Relaxed structures: amorphous Sn43Ga37Zn20 oxide

A learned potential made each cell by melting and quenching, and DFT then relaxed it at 0 K.

A cell of the glass, with its volume free (Ga14O62Sn17Zn7), relaxed in r2SCAN+rVV10:
100
Lattice="10.7121 0 0 0 10.7121 0 0 0 10.7121" pbc="T T T"
O 7.964 9.978 0.048
O 1.049 0.247 0.111
O 10.256 3.72 0.083
Zn 8.346 1.131 0.495
O 3.813 4.782 0.484
O 6.417 7.646 0.653
Ga 4.832 6.404 0.767
Sn 3.643 2.814 1.049
O 5.716 2.884 0.984
Ga 7.711 6.364 1.113
O 1.179 6.625 1.189
O 3.6 0.84 1.366
Sn 6.417 9.613 1.389
Ga 0.106 2.95 1.614
O 2.318 9.421 1.741
O 9.805 1.377 1.907
Ga 0.465 10.659 1.853
O 7.158 0.703 2.04
O 1.896 3.013 1.983
O 10.274 9.098 1.95
O 6.158 5.588 2.143
O 3.828 6.99 2.231
Ga 10.63 5.852 2.301
O 8.941 6.613 2.436
Ga 2.1 7.722 2.461
Ga 6.103 3.747 2.622
O 10.311 4.193 2.878
O 5.028 9.627 2.882
O 4.279 4.007 3.012
O 7.43 8.791 3.074
Sn 3.256 10.487 3.313
O 7.581 3.075 3.379
Sn 9.387 8.333 3.525
O 1.316 0.542 3.581
O 0.599 7.047 3.588
Sn 8.239 1.175 3.672
Zn 2.68 3.133 3.775
Sn 4.607 5.952 3.78
O 3.961 1.593 3.885
O 2.527 8.665 4.103
Zn 8.995 4.04 4.333
O 9.263 10.262 4.402
Sn 6.088 9.328 4.612
O 2.877 5.865 4.77
O 5.513 7.43 4.825
O 9.577 2.162 4.899
O 6.007 4.994 4.905
O 6.69 0.57 4.955
O 8.682 5.81 5.029
O 1.4 3.286 5.167
Sn 0.72 1.393 5.399
Sn 1.552 7.498 5.411
O 4.34 10.176 5.387
Ga 7.082 6.602 5.596
O 10.212 8.1 5.551
Sn 4.836 1.532 5.673
O 7.583 8.511 5.798
O 4.059 3.404 6.068
Ga 2.392 4.619 6.186
Sn 9.197 9.64 6.377
O 2.621 1.093 6.453
O 6.682 2.72 6.529
Zn 9.874 5.735 6.451
O 1.01 5.912 6.494
O 0.181 10.663 6.681
Sn 5.58 4.439 6.848
O 2.313 8.435 7.002
Ga 3.487 10.015 7.13
O 6.841 5.866 7.286
O 3.723 5.704 7.405
O 5.088 0.842 7.587
O 4.71 8.771 7.824
O 8.342 10.671 7.843
Sn 6.977 1.331 7.928
O 2.07 3.75 7.851
O 9.465 4.823 8.075
Ga 2.367 1.876 8.23
Ga 3.459 7.497 8.25
O 0.441 1.953 8.453
O 7.632 7.944 8.629
O 2.665 0.059 8.744
O 5.296 3.86 8.802
Zn 8.068 6.032 8.833
Zn 0.442 0.018 8.866
Sn 0.236 3.902 8.983
O 10.471 8.902 8.996
Sn 3.414 4.742 9.236
Zn 5.891 8.396 9.281
O 1.417 5.612 9.372
O 4.531 6.622 9.642
O 7.546 2.125 9.663
O 3.034 2.716 9.834
O 2.439 8.265 9.829
Ga 8.789 8.707 9.777
Sn 0.672 7.349 10.094
Ga 6.506 3.594 10.187
O 7.438 5.12 10.47
O 9.393 7.018 10.491
O 5.018 9.721 10.589
Sn 3.007 10.158 10.657

A cell of the glass, with its volume free (Ga14O61Sn16Zn8), relaxed in r2SCAN+rVV10:
99
Lattice="10.5474 0 0 0 10.5474 0 0 0 10.5474" pbc="T T T"
O 2.681 1.162 0.23
O 5.057 2.046 0.457
O 10.374 0.089 0.729
O 7.704 1.025 0.682
O 6.475 6.843 0.672
Zn 2.577 7.952 0.686
Sn 4.375 0.15 0.963
O 8.957 6.189 0.959
O 0.572 7.983 0.984
Ga 1.061 1.477 1.096
Zn 5.189 5.367 1.379
O 7.063 3.93 1.535
O 0.974 5.283 1.619
O 2.927 9.528 1.737
O 3.932 7.026 1.943
O 8.531 8.899 1.861
O 5.714 9.465 1.866
Ga 7.818 7.234 2.002
O 1.575 2.903 2.351
Sn 10.428 9.331 2.355
Zn 7.427 10.48 2.427
O 3.994 4.485 2.578
Zn 2.537 5.956 2.718
O 0.991 0.504 2.812
O 3.91 1.179 2.968
O 9.473 2.433 3.002
Sn 0.085 4.21 3.116
O 6.579 1.512 3.238
Ga 3.26 2.896 3.183
O 6.657 6.764 3.315
Sn 5.099 8.143 3.295
Sn 7.574 3.2 3.413
Ga 2.552 10.227 3.529
O 8.782 4.866 3.628
O 1.222 8.629 3.741
O 9.288 10.268 3.943
O 6.566 9.568 4.234
Ga 5.355 0.584 4.337
O 1.273 5.702 4.27
O 9.141 7.411 4.27
O 4.081 9.595 4.352
Sn 0.031 1.297 4.468
Zn 4.554 5.193 4.471
O 6.303 4.386 4.569
Ga 7.788 6.039 4.777
O 4.269 7.021 4.785
O 0.411 3.276 4.911
O 3.273 3.729 4.91
O 2.009 0.774 5.089
Sn 0.434 7.422 5.157
Sn 8.129 9.111 5.409
O 4.894 1.755 5.714
O 7.63 2.501 5.659
O 7.036 7.437 5.93
Sn 1.738 4.321 6.029
Ga 5.98 3.263 6.141
Zn 3.844 8.411 6.072
O 10.022 0.752 6.277
O 9.852 8.638 6.409
O 8.101 5.189 6.515
O 1.912 8.011 6.455
Sn 3.092 1.099 6.805
O 0.31 5.753 6.754
O 7.386 10.285 6.883
O 4.182 9.972 7.051
Sn 8.364 1.475 7.205
O 1.904 2.821 7.337
O 5.566 4.703 7.252
O 2.889 5.508 7.302
Ga 6.82 6.332 7.394
O 9.788 2.984 7.621
Ga 0.121 9.851 7.575
O 1.567 0.377 8.046
Sn 9.344 4.838 8.038
Zn 5.604 0.239 8.141
Sn 1.61 6.888 8.105
O 4.236 1.904 8.258
O 6.89 1.828 8.533
Ga 0.591 1.967 8.469
O 5.509 7.07 8.467
O 9.605 0.573 8.687
Sn 4.325 5.44 8.776
O 0.391 8.337 8.784
O 8.275 6.398 8.854
O 0.323 5.633 9.357
O 2.949 6.915 9.602
O 8.326 3.936 9.677
O 8.237 8.857 9.789
O 5.137 9.898 9.828
Ga 3.621 2.456 9.851
O 3.016 4.208 9.93
Zn 6.19 8.329 9.942
O 5.68 4.604 10.064
Sn 9.703 7.5 10.144
O 0.6 2.736 10.219
Ga 8.829 10.533 10.269
Sn 6.875 2.651 10.411
Ga 1.257 4.461 10.546
Ga 7.506 5.401 10.494

A cell of the glass, with its volume free (Ga14O60Sn16Zn7), relaxed in r2SCAN+rVV10:
97
Lattice="10.5307 0 0 0 10.5307 0 0 0 10.5307" pbc="T T T"
O 1.283 6.906 0.035
O 3.492 4.216 0.423
Zn 0.648 8.973 0.355
Sn 8.636 1.403 0.614
O 0.556 2.558 0.824
O 4.815 6.941 0.886
O 6.83 8.887 0.91
O 5.09 1.934 0.979
Zn 8.309 7.607 0.986
Ga 6.267 5.67 1.148
O 9.685 10.333 1.052
Sn 5.714 0.019 1.153
Ga 9.167 4.654 1.549
O 8.372 3.024 1.75
O 10.057 8.022 1.811
O 7.915 5.883 2.028
O 2.086 8.556 1.977
O 7.302 0.781 2.134
Sn 0.996 6.713 2.142
Zn 6.425 2.755 2.252
Ga 3.531 4.313 2.291
O 0.309 4.807 2.266
O 2.864 6.072 2.259
O 4.368 9.78 2.39
O 5.478 4.536 2.473
Sn 3.979 7.811 2.513
Ga 0.932 2.641 2.603
O 2.8 2.707 2.909
Zn 2.449 10.274 2.895
Sn 9.504 9.713 2.976
O 0.735 0.645 3.086
O 5.714 7.149 3.517
O 8.377 8.162 3.662
O 5.562 2.283 4.042
Ga 5.37 5.426 4.128
O 0.845 6.661 4.228
O 3.627 4.829 4.255
O 8.827 0.553 4.385
O 0.322 2.726 4.369
Ga 3.743 2.269 4.499
O 3.225 7.975 4.453
O 3.255 0.431 4.583
Ga 6.808 8.254 4.714
O 0.098 9.265 4.708
O 6.06 9.995 4.662
Sn 7.043 1.301 4.936
Ga 2.437 6.059 5.077
Sn 0.246 0.796 5.175
Sn 9.803 7.422 5.243
O 7.994 3.095 5.31
O 9.031 5.482 5.468
Sn 4.226 9.42 5.458
O 5.887 5.11 5.806
Sn 10.198 3.873 5.893
O 1.472 4.65 6.004
O 5.45 7.915 6.121
O 8.115 8.129 6.083
O 3.449 2.706 6.245
Ga 7.53 4.584 6.393
O 1.554 0.328 6.638
O 9.954 1.981 6.705
O 3.25 6.141 6.739
O 6.768 0.896 6.92
O 10.418 7.517 7.257
O 4.037 10.123 7.342
Ga 3.022 1.325 7.433
Ga 2.782 4.263 7.361
Sn 5.146 6.318 7.356
O 7.253 6.086 7.744
Sn 8.346 1.614 7.949
O 10.066 4.485 7.897
O 9.153 10.196 7.872
O 7.547 3.517 7.995
Sn 8.367 8.339 8.014
Zn 0.485 10.063 8.021
O 4.48 4.534 8.35
O 2.059 2.628 8.421
Ga 5.721 0.132 8.463
O 6.568 8.93 8.514
O 4.562 1.636 8.633
Sn 0.143 6.301 8.91
Zn 3.286 9.005 8.949
O 1.766 5.059 8.959
O 4.308 7.321 8.951
Ga 7.676 4.954 9.265
O 1.616 9.645 9.416
O 9.617 1.979 9.452
Sn 0.555 3.368 9.504
O 9.377 7.737 9.628
O 7.195 1.022 9.671
Sn 4.803 3.151 9.869
O 4.775 9.81 10.027
Ga 5.79 8.05 10.061
O 9.445 4.91 10.196
Zn 3.159 6.032 10.161
O 7.041 6.584 10.179
O 6.458 4.132 10.484

A cell of the glass, with its volume free (Ga14O61Sn16Zn8), relaxed in r2SCAN+rVV10:
99
Lattice="10.7384 0 0 0 10.7384 0 0 0 10.7384" pbc="T T T"
Sn 5.49 6.687 0.378
O 0.939 8.393 0.354
Sn 10.162 1.469 0.45
O 9.17 4.996 0.503
O 4.304 0.56 0.744
O 1.807 5.661 0.684
Zn 8.332 9.497 0.728
O 4.737 4.966 0.987
O 8.494 2.402 1.132
O 3.932 7.739 1.091
O 6.902 10.703 1.069
O 3.025 3.057 1.177
O 9.97 10.418 1.343
Sn 2.581 1.102 1.499
Sn 8.702 6.591 1.606
Ga 0.549 9.254 1.926
O 0.703 1.855 2.008
Sn 3.112 4.887 2.104
O 6.751 6.5 2.09
Ga 5.425 0.234 2.153
O 2.154 10.026 2.341
O 8.683 8.466 2.441
Ga 7.651 2.216 2.78
Zn 3.323 8.474 2.791
O 9.892 5.786 2.965
O 5.876 1.765 3.098
O 7.555 4.001 3.349
O 4.896 9.609 3.276
O 1.632 4.426 3.403
O 2.671 6.635 3.359
O 2.999 1.605 3.547
O 0.503 8.169 3.511
Ga 6.233 5.651 3.723
Ga 0.84 6.279 3.689
O 8.355 0.732 3.831
Sn 1.164 2.595 3.773
O 4.603 4.634 3.761
Ga 8.624 9.572 3.891
O 9.936 2.822 4.183
Zn 4.938 2.833 4.463
Sn 9.111 4.672 4.511
O 5.096 7.117 4.459
O 7.373 8.801 5.028
O 7.499 5.767 5.144
Zn 3.737 5.899 5.108
Sn 5.311 8.964 5.113
O 10.003 9.952 5.117
O 0.952 1.243 5.214
Ga 0.813 8.886 5.24
O 0.091 5.529 5.273
O 2.611 9.464 5.325
Sn 2.923 0.682 5.453
Sn 9.582 1.198 5.459
O 4.943 0.195 5.742
O 3.438 2.623 5.834
O 6.26 2.854 6.131
O 8.866 3.741 6.317
O 0.377 7.818 6.602
O 7.994 0.389 6.668
O 2.765 5.832 6.736
Ga 7.544 8.111 6.741
O 5.324 5.316 6.849
Sn 6.199 1.123 7.002
Sn 7.133 4.62 6.999
O 5.719 8.622 7.063
Sn 0.797 5.963 7.173
O 1.049 3.74 7.279
O 10.122 1.419 7.422
Ga 2.639 2.87 7.495
O 2.612 0.946 7.596
O 7.786 6.486 7.608
Sn 9.933 3.337 8.079
Ga 4.014 5.403 8.072
O 8.429 8.848 8.201
Ga 9.153 10.606 8.189
O 10.126 5.31 8.508
O 7.926 3.51 8.649
O 0.088 9.822 8.61
O 5.856 0.429 8.814
O 3.675 3.69 8.77
Zn 5.128 9.2 8.881
O 1.273 6.857 8.973
Sn 1.877 10.484 8.98
Ga 7.726 7.237 9.304
O 3.211 9.107 9.294
Zn 10.539 8.074 9.411
O 4.158 6.553 9.468
O 8.654 0.654 9.812
O 10.586 3 9.963
O 6.911 5.667 10.097
O 6.337 8.26 10.107
Ga 6.841 1.076 10.326
Zn 0.263 4.941 10.436
Sn 2.528 7.363 10.42
O 1.425 0.834 10.531
Ga 7.74 3.973 10.513
O 6.259 2.79 10.597
Zn 4.417 3.308 10.588
O 8.974 7.74 10.635

A cell of the glass, with its volume free (Ga14O63Sn17Zn8), relaxed in r2SCAN+rVV10:
102
Lattice="10.7266 0 0 0 10.7266 0 0 0 10.7266" pbc="T T T"
O 8.539 8.132 0.106
O 3.801 0.332 0.186
O 0.084 2.741 0.262
O 7.339 3.931 0.306
Sn 7.293 1.928 0.375
O 8.499 0.217 0.647
O 6.4 6.413 0.551
O 9.694 5.179 0.663
O 1.049 0.019 0.843
O 6.362 9.38 0.758
Zn 0.828 4.541 1.02
O 2.703 8.357 1.236
Sn 4.41 9.395 1.206
Sn 10.182 1.135 1.397
O 3.708 2.825 1.697
Sn 0.873 8.86 1.798
Ga 8.473 4.435 1.884
Sn 8.079 9.144 1.896
O 6.092 1.783 1.964
O 8.647 2.468 2.015
O 0.358 6.972 2.062
O 9.917 9.796 2.337
Ga 6.157 6.529 2.368
O 4.342 5.923 2.636
Ga 3.502 4.323 2.785
O 1.682 4.525 2.812
O 4.267 10.532 2.827
O 7.735 7.452 2.936
Ga 4.488 1.644 2.975
O 6.943 4.881 3
O 5.17 8.202 2.954
O 0.167 1.7 3.117
O 7.338 10.326 3.34
O 9.744 4.623 3.384
Zn 7.359 1.543 3.505
O 1.533 9.625 3.677
Sn 0.547 5.945 3.793
Ga 3.935 7.221 4.032
Ga 9.939 2.986 4.167
O 4.609 3.65 4.261
Sn 5.604 9.847 4.289
O 3.074 1.689 4.355
Sn 1.32 0.782 4.5
O 2.224 6.934 4.508
O 5.581 1.168 4.642
O 10.158 7.467 4.558
O 8.235 2.66 4.868
Sn 6.263 4.675 4.924
Zn 8.238 7.316 4.883
Ga 0.456 8.852 5.042
O 0.664 2.608 5.26
O 5.086 6.309 5.293
O 3.992 8.964 5.257
O 10.351 10.522 5.354
O 6.792 8.826 5.598
O 0.674 5.319 5.797
O 7.781 5.573 5.816
Sn 4.306 2.26 5.936
O 1.818 0.385 6.497
O 6.037 3.306 6.5
Ga 1.229 3.747 6.517
Zn 2.025 6.574 6.474
Zn 5.453 7.643 6.59
O 1.317 8.425 6.694
Sn 7.883 2.445 6.903
O 3.08 3.618 6.939
O 8.664 7.719 6.882
O 7.257 0.566 6.967
Ga 7.922 9.472 7.003
Sn 3.163 9.673 7.054
Ga 0.007 0.421 7.155
O 9.844 2.074 7.151
O 4.258 0.747 7.265
Ga 8.359 5.933 7.64
Zn 10.438 8.005 7.879
O 4.801 8.847 7.851
O 9.642 9.84 7.923
O 8.498 4.048 8.082
O 2.848 6.338 8.219
O 0.876 3.991 8.339
Zn 5.773 0.199 8.364
O 6.736 6.306 8.696
O 9.827 6.409 8.776
O 7.144 9.487 8.799
O 0.445 1.009 8.947
Sn 2.83 4.369 8.975
O 2.374 9.47 8.965
Sn 10.091 2.884 9.07
O 8.456 1.755 9.406
Zn 8.785 10.449 9.518
O 2.784 2.41 9.688
O 5.817 1.593 9.804
O 4.68 4.14 9.816
Sn 2.078 0.504 9.911
Ga 6.263 5.02 10.041
Sn 2.546 7.464 9.997
Sn 6.533 7.974 9.958
O 4.498 7.992 10.338
O 0.602 8.032 10.396
O 2.176 5.46 10.589
Ga 9.88 6.825 10.601
Ga 4.344 2.302 10.707
